Relaxed structures from a DFT study of a (110) superlattice of rutile TiO2 and SiO2; 1 and 3 cation planes in turn, stress-free

They can include metastable forms, forms that only their symmetry keeps from distorting, and reference structures, such as a clean host or a free molecule. Many lattices were held, and may come from another functional. Learned potentials proposed many of the starting structures, and made any amorphous part.

A crystal, started in the rutile structure (TiSi3O8), loosely relaxed in PBEsol with the lattice free:
{"group": "Pmma", "cell": {"a": 5.478, "b": 6.126, "c": 12.199}, "sites": [["O", "4i", 0.0001, 0, 0.352], ["O", "4i", 0.0004, 0, 0.8354], ["O", "4j", 0.0001, 0.5, 0.4065], ["O", "4j", 0.0004, 0.5, 0.1095], ["O", "4k", 0.25, 0.1922, 0.5], ["O", "4k", 0.25, 0.1984, 0.0012], ["O", "4k", 0.25, 0.3077, 0.2579], ["O", "4k", 0.25, 0.3078, 0.742], ["Si", "2c", 0, 0, 0.5], ["Si", "2e", 0.25, 0, 0.2581], ["Si", "2e", 0.25, 0, 0.7417], ["Si", "2f", 0.25, 0.5, 0.5], ["Si", "4j", 0.0002, 0.5, 0.2578], ["Ti", "2a", 0, 0, 0], ["Ti", "2f", 0.25, 0.5, 0.9966]]}

A crystal, started in the rutile structure (TiSi3O8), relaxed in PBEsol with the lattice free:
{"group": "Pmm2", "cell": {"a": 6.114, "b": 12.219, "c": 2.74}, "sites": [["O", "2e", 0.1924, 0, 0.512], ["O", "2f", 0.1995, 0.5, 0.5318], ["O", "2g", 0, 0.1479, 0.0128], ["O", "2g", 0, 0.3353, 0.017], ["O", "2h", 0.5, 0.0933, 0.0116], ["O", "2h", 0.5, 0.3889, 0.0106], ["O", "4i", 0.3075, 0.2414, 0.5114], ["Si", "1a", 0, 0, 0.0121], ["Si", "1c", 0.5, 0, 0.5116], ["Si", "2g", 0, 0.2416, 0.5142], ["Si", "2h", 0.5, 0.2413, 0.0098], ["Ti", "1b", 0, 0.5, 0.0297], ["Ti", "1d", 0.5, 0.5, 0.448]]}

A crystal, started in the rutile structure (TiSi3O8), relaxed in r2SCAN+rVV10 with the lattice free:
{"group": "Pmm2", "cell": {"a": 6.093, "b": 12.161, "c": 2.734}, "sites": [["O", "2e", 0.1927, 0, 0.512], ["O", "2f", 0.1996, 0.5, 0.5304], ["O", "2g", 0, 0.1475, 0.0127], ["O", "2g", 0, 0.335, 0.0167], ["O", "2h", 0.5, 0.0934, 0.0116], ["O", "2h", 0.5, 0.3886, 0.0097], ["O", "4i", 0.3073, 0.2413, 0.5116], ["Si", "1a", 0, 0, 0.0121], ["Si", "1c", 0.5, 0, 0.5117], ["Si", "2g", 0, 0.2413, 0.5141], ["Si", "2h", 0.5, 0.2412, 0.01], ["Ti", "1b", 0, 0.5, 0.0288], ["Ti", "1d", 0.5, 0.5, 0.4531]]}

A crystal, started in the rutile structure (TiSi3O8), relaxed in LDA with the lattice free:
{"group": "Pmc2_1", "cell": {"a": 12.117, "b": 6.059, "c": 5.456}, "sites": [["O", "2a", 0, 0.1988, 0.2544], ["O", "2a", 0, 0.1996, 0.7765], ["O", "2b", 0.5, 0.1931, 0.2557], ["O", "2b", 0.5, 0.1931, 0.7561], ["O", "4c", 0.111, 0.496, 0.5054], ["O", "4c", 0.1643, 0.003, 0.5083], ["O", "4c", 0.2584, 0.3069, 0.2547], ["O", "4c", 0.2584, 0.3069, 0.7566], ["O", "4c", 0.3523, 0.0003, 0.5063], ["O", "4c", 0.4064, 0.4995, 0.5057], ["Si", "2b", 0.5, 0.0001, 0.5059], ["Si", "2b", 0.5, 0.5, 0.7557], ["Si", "4c", 0.2582, 0.0001, 0.257], ["Si", "4c", 0.2586, 0.4994, 0.5048], ["Ti", "2a", 0, 0.0155, 0.5149], ["Ti", "2a", 0, 0.4997, 0.7267]]}
